Relaxed structures: C2/m TaSb2(10-1) on Fm-3m Ni(100)

2 cells of TaSb2(10-1) on 12 of Ni(100), with [010] along [011]; the film is strained by +4.7% and +0.2% in the plane and −1.2% along its normal. The learned potential PET-MAD placed the film on the substrate, for up to three pairs of terminations. DFT then relaxed up to 6 Å on each side of the interface, with the rest of the substrate held and the rest of the film rigid, and the same atoms of each slab alone.

The interface (84 Ni, 24 Sb and 12 Ta atoms), relaxed in r2SCAN+rVV10:
120
Lattice="7.3588 0 0 0 9.8118 0 0 0 35.84" pbc="T T F"
Ni 0 0 6.528
Ni 2.453 0 6.528
Ni 4.906 0 6.528
Ni 0 2.453 6.528
Ni 2.453 2.453 6.528
Ni 4.906 2.453 6.528
Ni 0 4.906 6.528
Ni 2.453 4.906 6.528
Ni 4.906 4.906 6.528
Ni 0 7.359 6.528
Ni 2.453 7.359 6.528
Ni 4.906 7.359 6.528
Ni 1.226 1.226 8.263
Ni 3.679 1.226 8.263
Ni 6.132 1.226 8.263
Ni 1.226 3.679 8.263
Ni 3.679 3.679 8.263
Ni 6.132 3.679 8.263
Ni 1.226 6.132 8.263
Ni 3.679 6.132 8.263
Ni 6.132 6.132 8.263
Ni 1.226 8.585 8.263
Ni 3.679 8.585 8.263
Ni 6.132 8.585 8.263
Ni 0 0 9.997
Ni 2.453 0 9.997
Ni 4.906 0 9.997
Ni 0 2.453 9.997
Ni 2.453 2.453 9.997
Ni 4.906 2.453 9.997
Ni 0 4.906 9.997
Ni 2.453 4.906 9.997
Ni 4.906 4.906 9.997
Ni 0 7.359 9.997
Ni 2.453 7.359 9.997
Ni 4.906 7.359 9.997
Ni 1.226 1.226 11.732
Ni 3.679 1.226 11.732
Ni 6.132 1.226 11.732
Ni 1.226 3.679 11.732
Ni 3.679 3.679 11.732
Ni 6.132 3.679 11.732
Ni 1.226 6.132 11.732
Ni 3.679 6.132 11.732
Ni 6.132 6.132 11.732
Ni 1.226 8.585 11.732
Ni 3.679 8.585 11.732
Ni 6.132 8.585 11.732
Ni 2.465 -0.001 13.466
Ni 4.896 -0.001 13.466
Ni 0 2.451 13.475
Ni 2.461 2.453 13.476
Ni 4.898 2.453 13.476
Ni 0 4.909 13.465
Ni 2.467 4.907 13.475
Ni 4.892 4.907 13.475
Ni 0 7.367 13.457
Ni 2.464 7.37 13.464
Ni 4.896 7.37 13.464
Ni 0 9.804 13.466
Ni 1.257 1.193 15.177
Ni 3.681 1.224 15.242
Ni 6.102 1.194 15.178
Ni 1.242 3.702 15.188
Ni 3.68 3.686 15.248
Ni 6.116 3.702 15.189
Ni 1.241 6.157 15.16
Ni 3.68 6.158 15.214
Ni 6.117 6.158 15.162
Ni 1.235 8.58 15.202
Ni 3.682 8.583 15.233
Ni 6.125 8.58 15.204
Ni 0.001 2.396 16.732
Ni 0.002 0.022 16.885
Ni 2.398 2.408 16.946
Ni 0 5.049 16.873
Ni 2.389 5.008 16.948
Ni 0.005 7.344 16.921
Ni 4.962 2.41 16.95
Ni 4.967 5.007 16.951
Ni 2.407 7.334 16.988
Ni 4.957 7.335 16.995
Ni 2.45 9.791 16.952
Ni 4.912 9.791 16.957
Sb 3.673 3.782 18.614
Sb 7.348 3.632 18.764
Sb 3.67 8.4 18.876
Sb 7.334 8.575 19.04
Ta 1.522 6.155 19.361
Ta 5.814 6.154 19.368
Ta 1.903 3.193 20.618
Ta 5.439 3.194 20.621
Sb 3.672 0.912 20.84
Sb 7.352 0.995 20.941
Sb 3.671 5.254 21.519
Sb 7.352 5.084 21.673
Sb 1.809 7.78 22.274
Sb 5.533 7.778 22.276
Sb 1.858 2.017 23.141
Sb 5.487 2.016 23.142
Ta 3.672 9.649 23.563
Ta 7.352 9.681 23.599
Ta 3.671 6.55 24.233
Ta 7.351 6.55 24.233
Sb 1.833 4.407 24.783
Sb 5.513 4.407 24.783
Sb 1.832 8.437 25.504
Sb 5.512 8.437 25.504
Sb 3.673 1.446 26.083
Sb 7.352 1.446 26.083
Sb 3.671 5.555 27.106
Sb 7.35 5.555 27.106
Ta 1.831 3.239 27.372
Ta 5.51 3.239 27.372
Ta 1.833 0.164 27.909
Ta 5.513 0.164 27.909
Sb 3.673 8 28.787
Sb 7.352 8 28.787
Sb 3.667 2.038 29.306
Sb 7.347 2.038 29.306

The strained slab of C2/m TaSb2(10-1) alone (24 Sb and 12 Ta atoms), relaxed in r2SCAN+rVV10:
36
Lattice="7.3588 0 0 0 9.8118 0 0 0 24" pbc="T T F"
Sb 0.001 4.403 6.618
Sb 3.68 4.403 6.618
Sb 0.001 8.248 7.136
Sb 3.681 8.248 7.136
Ta 1.841 6.28 7.942
Ta 5.52 6.28 7.942
Ta 1.841 3.206 8.486
Ta 5.52 3.206 8.486
Sb 0.001 0.908 8.775
Sb 3.68 0.908 8.775
Sb 0.001 5.051 9.801
Sb 3.68 5.051 9.801
Sb 1.838 7.799 10.406
Sb 5.517 7.799 10.406
Sb 1.839 2.099 11.107
Sb 5.518 2.099 11.107
Ta 3.678 9.741 11.616
Ta 7.357 9.741 11.616
Ta 3.677 6.568 12.32
Ta 7.356 6.568 12.32
Sb 1.839 4.425 12.87
Sb 5.518 4.425 12.87
Sb 1.838 8.456 13.591
Sb 5.517 8.456 13.591
Sb 3.678 1.465 14.17
Sb 7.358 1.465 14.17
Sb 3.676 5.574 15.192
Sb 7.356 5.574 15.192
Ta 1.837 3.257 15.458
Ta 5.516 3.257 15.458
Ta 1.839 0.182 15.996
Ta 5.519 0.182 15.996
Sb 3.678 8.019 16.874
Sb 7.358 8.019 16.874
Sb 3.673 2.057 17.393
Sb 7.352 2.057 17.393
